Relaxed structures from a DFT study of BuNH2 adsorbed on TiN(111), with a full layer of O in the places of the next N, and H on one O in three

They can include metastable forms and reference structures, such as a clean host or a free molecule. Learned potentials proposed many of the starting structures, and made any amorphous part.

A slab (C4H15N37O24Ti48), relaxed in r2SCAN+rVV10 with the first 48 atoms held:
128
Lattice="10.3475 0 0 -5.1737 8.9612 0 0 0 31" pbc="T T F"
O 1.725 0 5
O 6.898 0 5
O -0.862 1.494 5
O 4.311 1.494 5
O 1.725 2.987 5
O 6.898 2.987 5
O -0.862 4.481 5
O 4.311 4.481 5
O -3.449 5.974 5
O 1.725 5.974 5
O -0.862 7.468 5
O 4.311 7.468 5
Ti 3.449 0 5.95
Ti 8.623 0 5.95
Ti 0.862 1.494 5.95
Ti 6.036 1.494 5.95
Ti -1.725 2.987 5.95
Ti 3.449 2.987 5.95
Ti 0.862 4.481 5.95
Ti 6.036 4.481 5.95
Ti -1.725 5.974 5.95
Ti 3.449 5.974 5.95
Ti -4.311 7.468 5.95
Ti 0.862 7.468 5.95
N 0 0 7.17
N 5.174 0 7.17
N 2.587 1.494 7.17
N 7.761 1.494 7.17
N 0 2.987 7.17
N 5.174 2.987 7.17
N -2.587 4.481 7.17
N 2.587 4.481 7.17
N 0 5.974 7.17
N 5.174 5.974 7.17
N -2.587 7.468 7.17
N 2.587 7.468 7.17
Ti 1.725 0 8.389
Ti 6.898 0 8.389
Ti -0.862 1.494 8.389
Ti 4.311 1.494 8.389
Ti 1.725 2.987 8.389
Ti 6.898 2.987 8.389
Ti -0.862 4.481 8.389
Ti 4.311 4.481 8.389
Ti -3.449 5.974 8.389
Ti 1.725 5.974 8.389
Ti -0.862 7.468 8.389
Ti 4.311 7.468 8.389
N 0.862 1.495 9.617
N 6.034 1.499 9.617
N -1.718 2.987 9.616
N 3.454 2.987 9.618
N 0.862 4.475 9.616
N 6.036 4.481 9.613
N -1.725 5.976 9.613
N 3.446 5.979 9.616
N -4.31 7.468 9.613
N 0.864 7.468 9.616
N -1.725 8.96 9.611
N 3.445 8.959 9.615
Ti 5.175 0.003 10.838
Ti 2.588 1.494 10.839
Ti 7.759 1.498 10.847
Ti 2.59 4.48 10.847
Ti 7.763 4.471 10.834
Ti -0.001 5.967 10.835
Ti 5.162 5.972 10.835
Ti 5.169 8.955 10.837
Ti 0.006 2.983 10.857
Ti 5.183 3.003 10.859
Ti -2.585 7.47 10.854
Ti 2.582 7.471 10.858
N -0.858 1.506 12.071
N 4.309 1.49 12.075
N 1.709 2.99 12.072
N 6.885 2.983 12.07
N -0.86 4.476 12.074
N 4.315 4.467 12.071
N -3.447 5.976 12.051
N 1.733 5.984 12.07
N -0.871 7.474 12.058
N 4.305 7.466 12.074
N 1.734 8.95 12.07
N -3.439 8.958 12.058
Ti 0.904 1.423 13.245
Ti 6.073 1.417 13.245
Ti 3.365 2.98 13.246
Ti 6.076 4.541 13.231
Ti 0.779 7.469 13.242
Ti 6.013 7.489 13.245
Ti 3.453 0.008 13.312
Ti 8.668 0.073 13.253
Ti 8.534 3.005 13.253
Ti 0.905 4.559 13.257
Ti 3.504 5.906 13.251
Ti -1.697 5.962 13.257
O 2.586 1.488 14.282
O 7.76 1.494 14.277
O -2.592 4.497 14.307
O 2.587 4.478 14.279
O -0.006 5.97 14.28
O 5.187 5.973 14.318
O -2.588 7.46 14.297
O -0.003 8.96 14.279
O 5.174 8.954 14.285
O 0 2.985 14.385
O 5.17 2.979 14.384
O 2.579 7.467 14.38
H 5.133 2.914 15.342
H 0.029 2.981 15.346
H 2.523 7.478 15.34
H -2.934 6.834 15.635
H 6.046 5.995 15.921
H 9.07 0.689 16.444
H -2.856 5.339 16.379
N -3.395 6.205 16.386
H 4.38 7.222 16.411
H -4.035 8.745 16.761
H 2.552 8.787 17.174
C 8.786 0.065 17.293
C 4.479 7.775 17.351
C -4.397 8.111 17.579
C -3.508 6.883 17.695
H -2.498 7.157 18.003
H 8.885 0.651 18.211
H 4.132 7.111 18.152
H 6.436 6.176 18.425
H -4.293 8.688 18.503

A slab (C4H15N37O24Ti48), relaxed in r2SCAN+rVV10 with the first 48 atoms held:
128
Lattice="10.3475 0 0 -5.1737 8.9612 0 0 0 31" pbc="T T F"
O 1.725 0 5
O 6.898 0 5
O -0.862 1.494 5
O 4.311 1.494 5
O 1.725 2.987 5
O 6.898 2.987 5
O -0.862 4.481 5
O 4.311 4.481 5
O -3.449 5.974 5
O 1.725 5.974 5
O -0.862 7.468 5
O 4.311 7.468 5
Ti 3.449 0 5.95
Ti 8.623 0 5.95
Ti 0.862 1.494 5.95
Ti 6.036 1.494 5.95
Ti -1.725 2.987 5.95
Ti 3.449 2.987 5.95
Ti 0.862 4.481 5.95
Ti 6.036 4.481 5.95
Ti -1.725 5.974 5.95
Ti 3.449 5.974 5.95
Ti -4.311 7.468 5.95
Ti 0.862 7.468 5.95
N 0 0 7.17
N 5.174 0 7.17
N 2.587 1.494 7.17
N 7.761 1.494 7.17
N 0 2.987 7.17
N 5.174 2.987 7.17
N -2.587 4.481 7.17
N 2.587 4.481 7.17
N 0 5.974 7.17
N 5.174 5.974 7.17
N -2.587 7.468 7.17
N 2.587 7.468 7.17
Ti 1.725 0 8.389
Ti 6.898 0 8.389
Ti -0.862 1.494 8.389
Ti 4.311 1.494 8.389
Ti 1.725 2.987 8.389
Ti 6.898 2.987 8.389
Ti -0.862 4.481 8.389
Ti 4.311 4.481 8.389
Ti -3.449 5.974 8.389
Ti 1.725 5.974 8.389
Ti -0.862 7.468 8.389
Ti 4.311 7.468 8.389
N 0.862 1.5 9.616
N 6.036 1.496 9.616
N -1.72 2.99 9.616
N 3.454 2.986 9.617
N 0.861 4.478 9.615
N 6.033 4.476 9.616
N -1.728 5.979 9.617
N 3.448 5.975 9.613
N -4.31 7.469 9.615
N 0.864 7.467 9.613
N -1.727 8.957 9.617
N 3.449 8.96 9.611
Ti 0.006 0.006 10.835
Ti 2.586 1.492 10.846
Ti 7.766 1.496 10.838
Ti -2.588 4.481 10.847
Ti 2.592 4.475 10.834
Ti -0.007 5.973 10.835
Ti 5.177 5.97 10.837
Ti -0.001 8.96 10.839
Ti 0.003 2.993 10.861
Ti 5.177 2.983 10.857
Ti -2.6 7.47 10.855
Ti 2.586 7.468 10.853
N -0.858 1.499 12.072
N 4.315 1.505 12.07
N 1.709 2.983 12.073
N 6.883 2.992 12.073
N -0.857 4.465 12.071
N 4.313 4.477 12.076
N -3.442 5.982 12.07
N 1.725 5.981 12.058
N -0.861 7.466 12.074
N 4.306 7.463 12.052
N -3.44 8.951 12.071
N 1.72 8.952 12.056
Ti 8.625 0.026 13.233
Ti 3.494 0.07 13.249
Ti 6.076 1.425 13.243
Ti 0.903 4.553 13.248
Ti -1.676 5.904 13.246
Ti 5.96 7.465 13.233
Ti 0.894 1.412 13.253
Ti 3.362 2.99 13.25
Ti 8.536 2.984 13.251
Ti 6.066 4.564 13.261
Ti 3.457 5.947 13.269
Ti 0.848 7.468 13.295
O 2.587 1.487 14.281
O 7.76 1.484 14.281
O 2.587 4.48 14.279
O 7.756 4.479 14.28
O -0.001 5.974 14.278
O 5.157 5.989 14.303
O 2.589 7.46 14.299
O 5.162 8.944 14.312
O 0 8.955 14.284
O -0.001 2.986 14.388
O 5.167 2.986 14.384
O -2.582 7.463 14.384
H 0.029 3.035 15.347
H 5.13 2.975 15.345
H -2.525 7.444 15.343
H 3.205 7.566 15.62
H 4.742 8.016 16.02
H 8.73 0.93 16.326
H 1.363 8.687 16.273
H 4.481 1.09 16.524
N 3.836 7.852 16.477
H 6.757 2.158 16.704
C 8.477 0.157 17.052
H 3.894 7.087 17.141
C 6.969 0.099 17.206
C 4.861 1.464 17.479
C 6.385 1.481 17.482
H 4.444 2.46 17.65
H 8.989 0.366 17.994
H 1.512 8.36 18.003
H 4.474 0.811 18.267
H 6.759 1.869 18.437

A slab (C4H15N37O24Ti48), relaxed in r2SCAN+rVV10 with the first 48 atoms held:
128
Lattice="10.3475 0 0 -5.1737 8.9612 0 0 0 31" pbc="T T F"
O 1.725 0 5
O 6.898 0 5
O -0.862 1.494 5
O 4.311 1.494 5
O 1.725 2.987 5
O 6.898 2.987 5
O -0.862 4.481 5
O 4.311 4.481 5
O -3.449 5.974 5
O 1.725 5.974 5
O -0.862 7.468 5
O 4.311 7.468 5
Ti 3.449 0 5.95
Ti 8.623 0 5.95
Ti 0.862 1.494 5.95
Ti 6.036 1.494 5.95
Ti -1.725 2.987 5.95
Ti 3.449 2.987 5.95
Ti 0.862 4.481 5.95
Ti 6.036 4.481 5.95
Ti -1.725 5.974 5.95
Ti 3.449 5.974 5.95
Ti -4.311 7.468 5.95
Ti 0.862 7.468 5.95
N 0 0 7.17
N 5.174 0 7.17
N 2.587 1.494 7.17
N 7.761 1.494 7.17
N 0 2.987 7.17
N 5.174 2.987 7.17
N -2.587 4.481 7.17
N 2.587 4.481 7.17
N 0 5.974 7.17
N 5.174 5.974 7.17
N -2.587 7.468 7.17
N 2.587 7.468 7.17
Ti 1.725 0 8.389
Ti 6.898 0 8.389
Ti -0.862 1.494 8.389
Ti 4.311 1.494 8.389
Ti 1.725 2.987 8.389
Ti 6.898 2.987 8.389
Ti -0.862 4.481 8.389
Ti 4.311 4.481 8.389
Ti -3.449 5.974 8.389
Ti 1.725 5.974 8.389
Ti -0.862 7.468 8.389
Ti 4.311 7.468 8.389
N 0.862 1.495 9.616
N 6.035 1.5 9.617
N -1.719 2.987 9.618
N 3.454 2.988 9.618
N 0.862 4.475 9.616
N 6.036 4.48 9.613
N -1.725 5.975 9.613
N 3.445 5.979 9.616
N -4.311 7.468 9.613
N 0.864 7.468 9.617
N -1.725 8.96 9.61
N 3.445 8.959 9.615
Ti 5.174 0.005 10.835
Ti 2.587 1.496 10.839
Ti 7.76 1.495 10.848
Ti 2.589 4.481 10.847
Ti 7.762 4.473 10.837
Ti 0 5.967 10.835
Ti 5.162 5.971 10.832
Ti 5.166 8.959 10.836
Ti 0.008 2.981 10.857
Ti 5.183 3.001 10.86
Ti -2.584 7.469 10.851
Ti 2.584 7.47 10.86
N 1.735 0.001 12.051
N -0.857 1.505 12.074
N 4.311 1.492 12.074
N 1.709 2.989 12.073
N 6.885 2.985 12.073
N -0.862 4.479 12.077
N 4.317 4.467 12.073
N -3.444 5.973 12.05
N 1.733 5.982 12.07
N -0.871 7.47 12.058
N 4.3 7.467 12.071
N 1.737 8.951 12.071
Ti 0.903 1.419 13.25
Ti 6.075 1.418 13.247
Ti 3.366 2.979 13.248
Ti 6.078 4.548 13.244
Ti 0.783 7.47 13.237
Ti 6.011 7.484 13.214
Ti 3.46 0.014 13.297
Ti 8.675 0.073 13.264
Ti 8.536 3.002 13.253
Ti 0.906 4.557 13.256
Ti 3.5 5.905 13.25
Ti -1.707 5.962 13.278
O 2.588 1.483 14.284
O 7.759 1.491 14.281
O -2.591 4.497 14.297
O 2.586 4.478 14.28
O -0.004 5.97 14.28
O 5.183 5.977 14.318
O -2.591 7.469 14.285
O 5.182 8.944 14.293
O -0.003 8.959 14.278
O 0 2.985 14.384
O 5.173 2.98 14.385
O 2.581 7.465 14.387
H 5.158 2.941 15.345
H 0.01 2.979 15.345
H 2.527 7.46 15.347
H -3.178 7.299 15.645
H 5.847 6.386 15.922
H -0.608 6.981 16.305
N -3.779 6.91 16.466
H -1.533 8.429 16.576
H -2.488 5.316 16.669
H -4.221 7.681 16.959
C -0.965 7.65 17.093
H 0.816 8.865 17.072
C -2.937 6.054 17.338
C 0.222 8.296 17.791
H 6.765 5.534 18.049
C -1.87 6.874 18.047
H 0.867 7.544 18.255
H 5.075 0.024 18.579
H -1.27 6.179 18.644
H -2.343 7.558 18.764

A slab (C4H15N37O24Ti48), relaxed in r2SCAN+rVV10 with the first 48 atoms held:
128
Lattice="10.3475 0 0 -5.1737 8.9612 0 0 0 31" pbc="T T F"
O 1.725 0 5
O 6.898 0 5
O -0.862 1.494 5
O 4.311 1.494 5
O 1.725 2.987 5
O 6.898 2.987 5
O -0.862 4.481 5
O 4.311 4.481 5
O -3.449 5.974 5
O 1.725 5.974 5
O -0.862 7.468 5
O 4.311 7.468 5
Ti 3.449 0 5.95
Ti 8.623 0 5.95
Ti 0.862 1.494 5.95
Ti 6.036 1.494 5.95
Ti -1.725 2.987 5.95
Ti 3.449 2.987 5.95
Ti 0.862 4.481 5.95
Ti 6.036 4.481 5.95
Ti -1.725 5.974 5.95
Ti 3.449 5.974 5.95
Ti -4.311 7.468 5.95
Ti 0.862 7.468 5.95
N 0 0 7.17
N 5.174 0 7.17
N 2.587 1.494 7.17
N 7.761 1.494 7.17
N 0 2.987 7.17
N 5.174 2.987 7.17
N -2.587 4.481 7.17
N 2.587 4.481 7.17
N 0 5.974 7.17
N 5.174 5.974 7.17
N -2.587 7.468 7.17
N 2.587 7.468 7.17
Ti 1.725 0 8.389
Ti 6.898 0 8.389
Ti -0.862 1.494 8.389
Ti 4.311 1.494 8.389
Ti 1.725 2.987 8.389
Ti 6.898 2.987 8.389
Ti -0.862 4.481 8.389
Ti 4.311 4.481 8.389
Ti -3.449 5.974 8.389
Ti 1.725 5.974 8.389
Ti -0.862 7.468 8.389
Ti 4.311 7.468 8.389
N 8.622 -0.001 9.613
N 0.862 1.495 9.613
N 6.032 1.498 9.615
N -1.723 2.987 9.614
N 3.451 2.988 9.617
N 0.862 4.479 9.61
N 6.032 4.478 9.614
N -1.725 5.976 9.615
N 3.448 5.98 9.617
N -4.306 7.469 9.618
N 0.867 7.468 9.618
N -1.725 8.956 9.616
Ti 5.175 0.001 10.847
Ti 2.587 1.486 10.835
Ti 7.75 1.491 10.834
Ti 2.587 4.486 10.835
Ti 7.753 4.481 10.835
Ti 0.001 5.975 10.839
Ti 5.174 5.974 10.847
Ti 5.174 8.956 10.839
Ti 0.004 2.987 10.853
Ti 5.172 2.989 10.86
Ti -2.578 7.46 10.855
Ti 2.595 7.481 10.859
N 1.725 0.001 12.076
N -0.853 1.49 12.052
N 4.319 1.502 12.07
N 1.714 2.988 12.062
N 6.886 2.987 12.069
N -0.85 4.482 12.052
N 4.323 4.469 12.071
N -3.443 5.985 12.072
N 1.724 5.971 12.075
N -0.878 7.47 12.073
N 4.297 7.466 12.072
N 1.73 8.947 12.074
Ti 8.664 0.07 13.249
Ti 3.369 2.987 13.238
Ti 8.6 2.996 13.2
Ti -1.685 5.901 13.248
Ti 3.489 5.899 13.245
Ti 0.779 7.458 13.247
Ti 5.953 7.479 13.244
Ti 3.491 0.077 13.255
Ti 6.085 1.423 13.25
Ti 0.879 1.483 13.295
Ti 0.876 4.494 13.305
Ti 6.089 4.553 13.26
O -0.003 0.008 14.291
O 2.583 1.488 14.281
O 7.766 1.502 14.313
O 0.002 2.984 14.295
O -2.577 4.465 14.303
O 2.585 4.48 14.278
O -0.002 5.961 14.286
O 5.175 5.972 14.279
O -0.001 8.958 14.28
O 5.169 2.984 14.386
O -2.588 7.468 14.385
O 2.584 7.458 14.38
H 5.087 2.979 15.344
H 2.577 7.399 15.34
H -2.581 7.486 15.345
H -0.674 2.961 15.637
H 8.251 2.213 15.945
N -1.442 2.876 16.405
H -1.906 3.783 16.422
H 4.862 7.391 16.394
H 8.275 0.183 16.518
H 0.309 0.931 16.714
H 3.458 6.747 17.243
C 4.252 7.497 17.293
C 3.694 8.91 17.41
C -0.375 0.989 17.569
C -0.9 2.409 17.7
H -0.104 3.1 17.982
H 4.869 7.251 18.161
H 8.185 0.016 18.266
H 0.212 0.762 18.465
H 8.659 2.465 18.454

A slab (C4H15N37O24Ti48), relaxed in rev-vdW-DF2 with the first 48 atoms held:
128
Lattice="10.362 0 0 -5.181 8.9737 0 0 0 31.0434" pbc="T T F"
O 1.727 0 5.007
O 6.908 0 5.007
O -0.863 1.496 5.007
O 4.317 1.496 5.007
O 1.727 2.991 5.007
O 6.908 2.991 5.007
O -0.863 4.487 5.007
O 4.317 4.487 5.007
O -3.454 5.982 5.007
O 1.727 5.982 5.007
O -0.863 7.479 5.007
O 4.317 7.479 5.007
Ti 3.454 0 5.958
Ti 8.635 0 5.958
Ti 0.863 1.496 5.958
Ti 6.045 1.496 5.958
Ti -1.727 2.991 5.958
Ti 3.454 2.991 5.958
Ti 0.863 4.487 5.958
Ti 6.045 4.487 5.958
Ti -1.727 5.982 5.958
Ti 3.454 5.982 5.958
Ti -4.317 7.479 5.958
Ti 0.863 7.479 5.958
N 0 0 7.18
N 5.181 0 7.18
N 2.591 1.496 7.18
N 7.772 1.496 7.18
N 0 2.991 7.18
N 5.181 2.991 7.18
N -2.591 4.487 7.18
N 2.591 4.487 7.18
N 0 5.982 7.18
N 5.181 5.982 7.18
N -2.591 7.479 7.18
N 2.591 7.479 7.18
Ti 1.727 0 8.401
Ti 6.908 0 8.401
Ti -0.863 1.496 8.401
Ti 4.317 1.496 8.401
Ti 1.727 2.991 8.401
Ti 6.908 2.991 8.401
Ti -0.863 4.487 8.401
Ti 4.317 4.487 8.401
Ti -3.454 5.982 8.401
Ti 1.727 5.982 8.401
Ti -0.863 7.479 8.401
Ti 4.317 7.479 8.401
N 0.863 1.499 9.629
N 6.043 1.501 9.63
N -1.722 2.992 9.63
N 3.459 2.993 9.63
N 0.862 4.483 9.629
N 6.043 4.485 9.627
N -1.728 5.985 9.628
N 3.451 5.987 9.629
N -4.315 7.479 9.627
N 0.867 7.479 9.63
N -1.728 8.972 9.625
N 3.451 8.971 9.627
Ti 10.357 0 10.85
Ti 5.18 0.002 10.853
Ti 2.591 1.499 10.852
Ti 7.772 1.496 10.857
Ti 0.004 2.99 10.873
Ti 5.185 2.998 10.874
Ti -2.589 4.483 10.853
Ti 2.592 4.488 10.856
Ti -0.001 5.98 10.853
Ti 5.176 5.982 10.851
Ti -2.588 7.48 10.869
Ti 2.59 7.481 10.873
N -0.858 1.505 12.085
N 4.321 1.501 12.087
N 1.714 2.992 12.085
N 6.895 2.991 12.087
N -0.86 4.481 12.087
N 4.323 4.475 12.087
N -3.449 5.986 12.072
N 1.735 5.992 12.084
N -0.874 7.48 12.078
N 4.304 7.479 12.084
N -3.447 8.969 12.072
N 1.736 8.964 12.086
Ti 5.994 7.48 13.248
Ti 3.483 0.044 13.288
Ti 8.684 0.071 13.277
Ti 0.904 1.423 13.266
Ti 6.085 1.424 13.267
Ti 3.371 2.986 13.268
Ti 8.553 2.998 13.268
Ti 0.904 4.559 13.269
Ti 6.085 4.562 13.27
Ti -1.699 5.944 13.277
Ti 3.502 5.913 13.271
Ti 0.782 7.479 13.263
O 2.587 1.488 14.307
O 7.772 1.494 14.305
O -2.593 4.491 14.308
O 2.588 4.485 14.305
O -0.001 5.979 14.305
O 5.189 5.988 14.312
O -5.174 8.963 14.314
O -0.002 8.971 14.303
O 0.001 2.986 14.405
O 5.18 2.989 14.41
O -2.593 7.484 14.353
O 2.587 7.476 14.41
H 0.026 2.983 15.377
H 5.166 2.967 15.382
H -2.842 7.55 15.437
H 2.553 7.472 15.382
H -1.14 6.181 16.446
H 6.784 5.458 16.49
H -4.351 7.729 16.627
H -1.783 3.804 16.74
H 0.685 4.495 16.77
N -3.357 7.507 16.752
C -3.138 6.128 17.244
C -1.646 5.849 17.369
H -2.944 8.21 17.37
C -1.339 4.367 17.58
H 0.388 3.024 17.744
C 0.165 4.1 17.658
H 6.707 5.953 18.205
H -1.221 6.444 18.2
H -1.832 4.001 18.498
H 0.613 4.594 18.535

A slab (C4H15N37O24Ti48), relaxed in vdW-DF2 with the first 48 atoms held:
128
Lattice="10.6041 0 0 -5.3021 9.1834 0 0 0 31.7688" pbc="T T F"
O 1.768 0 5.124
O 7.069 0 5.124
O -0.883 1.531 5.124
O 4.418 1.531 5.124
O 1.768 3.061 5.124
O 7.069 3.061 5.124
O -0.883 4.592 5.124
O 4.418 4.592 5.124
O -3.535 6.122 5.124
O 1.768 6.122 5.124
O -0.883 7.653 5.124
O 4.418 7.653 5.124
Ti 3.534 0 6.098
Ti 8.837 0 6.098
Ti 0.883 1.531 6.098
Ti 6.186 1.531 6.098
Ti -1.768 3.061 6.098
Ti 3.534 3.061 6.098
Ti 0.883 4.592 6.098
Ti 6.186 4.592 6.098
Ti -1.768 6.122 6.098
Ti 3.534 6.122 6.098
Ti -4.418 7.653 6.098
Ti 0.883 7.653 6.098
N 0 0 7.348
N 5.302 0 7.348
N 2.651 1.531 7.348
N 7.953 1.531 7.348
N 0 3.061 7.348
N 5.302 3.061 7.348
N -2.651 4.592 7.348
N 2.651 4.592 7.348
N 0 6.122 7.348
N 5.302 6.122 7.348
N -2.651 7.653 7.348
N 2.651 7.653 7.348
Ti 1.768 0 8.597
Ti 7.069 0 8.597
Ti -0.883 1.531 8.597
Ti 4.418 1.531 8.597
Ti 1.768 3.061 8.597
Ti 7.069 3.061 8.597
Ti -0.883 4.592 8.597
Ti 4.418 4.592 8.597
Ti -3.535 6.122 8.597
Ti 1.768 6.122 8.597
Ti -0.883 7.653 8.597
Ti 4.418 7.653 8.597
N -1.769 9.18 9.85
N 0.882 1.535 9.852
N 6.184 1.536 9.853
N -1.762 3.062 9.853
N 3.54 3.062 9.853
N 0.881 4.587 9.852
N 6.184 4.588 9.85
N -1.769 6.126 9.851
N 3.532 6.128 9.852
N -4.414 7.654 9.851
N 0.887 7.654 9.853
N 3.531 9.179 9.851
Ti 5.3 0.001 11.099
Ti 2.651 1.531 11.098
Ti 7.952 1.53 11.1
Ti 0.004 3.061 11.132
Ti 5.306 3.068 11.132
Ti -2.65 4.589 11.097
Ti 2.652 4.592 11.1
Ti -0.002 6.12 11.098
Ti 5.297 6.122 11.095
Ti -2.649 7.656 11.131
Ti 2.65 7.656 11.133
Ti 5.298 9.182 11.094
N -0.88 1.537 12.365
N 4.421 1.535 12.368
N 1.757 3.062 12.366
N 7.058 3.061 12.367
N -0.879 4.585 12.367
N 4.423 4.582 12.368
N -3.531 6.126 12.356
N 1.773 6.129 12.366
N -0.893 7.654 12.363
N 4.406 7.653 12.366
N -3.529 9.178 12.358
N 1.774 9.174 12.368
Ti 3.575 0.065 13.603
Ti 8.891 0.084 13.59
Ti 0.93 1.448 13.576
Ti 6.234 1.449 13.579
Ti 3.44 3.057 13.578
Ti 8.742 3.068 13.577
Ti 0.931 4.676 13.585
Ti 6.233 4.677 13.582
Ti 3.589 6.042 13.583
Ti -1.727 6.064 13.585
Ti 0.79 7.653 13.577
Ti 6.115 7.656 13.565
O 2.648 1.526 14.613
O 7.954 1.53 14.612
O 2.649 4.59 14.612
O 7.95 4.594 14.613
O -0.001 6.117 14.614
O 5.308 6.125 14.617
O -0.001 9.182 14.611
O 5.304 9.176 14.617
O 0.001 3.054 14.716
O 5.301 3.059 14.723
O -2.654 7.656 14.684
O 2.649 7.651 14.724
H 0.021 3.039 15.685
H 5.289 3.043 15.693
H 2.627 7.647 15.693
H -2.807 7.671 15.698
H 6.88 5.511 16.887
H -1.235 6.041 16.922
H -2.003 3.685 17.113
H -4.36 7.806 17.168
H 0.509 4.22 17.313
N -3.383 7.535 17.267
C -3.257 6.101 17.677
C -1.777 5.711 17.814
C -1.576 4.192 17.985
H -2.963 8.154 17.959
C -0.088 3.813 18.137
H 0.048 2.728 18.163
H 6.813 5.898 18.614
H -1.337 6.241 18.67
H -2.132 3.835 18.861
H 0.332 4.22 19.061

A slab (C4H15N37O24Ti48), relaxed in rev-vdW-DF2 with the first 48 atoms held:
128
Lattice="10.362 0 0 -5.181 8.9737 0 0 0 31.0434" pbc="T T F"
O 1.727 0 5.007
O 6.908 0 5.007
O -0.863 1.496 5.007
O 4.317 1.496 5.007
O 1.727 2.991 5.007
O 6.908 2.991 5.007
O -0.863 4.487 5.007
O 4.317 4.487 5.007
O -3.454 5.982 5.007
O 1.727 5.982 5.007
O -0.863 7.479 5.007
O 4.317 7.479 5.007
Ti 3.454 0 5.958
Ti 8.635 0 5.958
Ti 0.863 1.496 5.958
Ti 6.045 1.496 5.958
Ti -1.727 2.991 5.958
Ti 3.454 2.991 5.958
Ti 0.863 4.487 5.958
Ti 6.045 4.487 5.958
Ti -1.727 5.982 5.958
Ti 3.454 5.982 5.958
Ti -4.317 7.479 5.958
Ti 0.863 7.479 5.958
N 0 0 7.18
N 5.181 0 7.18
N 2.591 1.496 7.18
N 7.772 1.496 7.18
N 0 2.991 7.18
N 5.181 2.991 7.18
N -2.591 4.487 7.18
N 2.591 4.487 7.18
N 0 5.982 7.18
N 5.181 5.982 7.18
N -2.591 7.479 7.18
N 2.591 7.479 7.18
Ti 1.727 0 8.401
Ti 6.908 0 8.401
Ti -0.863 1.496 8.401
Ti 4.317 1.496 8.401
Ti 1.727 2.991 8.401
Ti 6.908 2.991 8.401
Ti -0.863 4.487 8.401
Ti 4.317 4.487 8.401
Ti -3.454 5.982 8.401
Ti 1.727 5.982 8.401
Ti -0.863 7.479 8.401
Ti 4.317 7.479 8.401
N 0.863 1.497 9.63
N 6.043 1.501 9.631
N -1.721 2.992 9.629
N 3.459 2.992 9.631
N 0.864 4.482 9.629
N 6.044 4.487 9.627
N -1.727 5.984 9.626
N 3.451 5.987 9.629
N -4.316 7.478 9.627
N 0.866 7.479 9.63
N -1.728 8.972 9.624
N 3.45 8.972 9.629
Ti 7.774 4.479 10.85
Ti -0.001 5.976 10.849
Ti 5.182 0.004 10.852
Ti 2.592 1.498 10.854
Ti 7.77 1.5 10.861
Ti 0.006 2.988 10.871
Ti 5.189 3.006 10.873
Ti 2.594 4.487 10.861
Ti 5.171 5.981 10.85
Ti -2.589 7.48 10.867
Ti 2.587 7.481 10.873
Ti 5.176 8.969 10.852
N -0.859 1.509 12.086
N 4.316 1.493 12.09
N 1.712 2.994 12.086
N 6.895 2.988 12.085
N -0.861 4.482 12.088
N 4.321 4.474 12.086
N -3.452 5.985 12.066
N 1.736 5.992 12.085
N -0.873 7.484 12.072
N 4.311 7.477 12.088
N -3.443 8.972 12.072
N 1.736 8.963 12.084
Ti 6.084 4.548 13.249
Ti 3.458 0.009 13.328
Ti 8.681 0.073 13.269
Ti 0.904 1.425 13.264
Ti 6.08 1.42 13.263
Ti 3.372 2.985 13.263
Ti 8.548 3.009 13.271
Ti 0.906 4.565 13.273
Ti 3.507 5.915 13.268
Ti -1.702 5.97 13.272
Ti 0.781 7.478 13.259
Ti 6.022 7.498 13.259
O 2.589 1.491 14.308
O 7.771 1.496 14.304
O -2.596 4.502 14.334
O 2.591 4.484 14.305
O -0.005 5.98 14.306
O 5.193 5.982 14.346
O -2.591 7.473 14.321
O -0.002 8.972 14.305
O 5.182 8.967 14.31
O 0.001 2.99 14.41
O 5.177 2.983 14.409
O 2.582 7.478 14.404
H 5.142 2.92 15.378
H 0.03 2.99 15.381
H 2.521 7.486 15.374
H -2.938 6.857 15.675
H 6.034 6.02 15.946
H -2.876 5.339 16.403
N -3.412 6.219 16.424
H 9.058 0.701 16.537
H 4.347 7.224 16.525
H -4.056 8.761 16.826
H 2.537 8.813 17.311
C 8.789 0.08 17.404
C 4.472 7.795 17.461
C -3.519 6.883 17.747
C -4.407 8.12 17.655
H -2.499 7.151 18.058
H 8.909 0.682 18.32
H 4.135 7.139 18.284
H 6.439 6.162 18.475
H -4.277 8.699 18.585
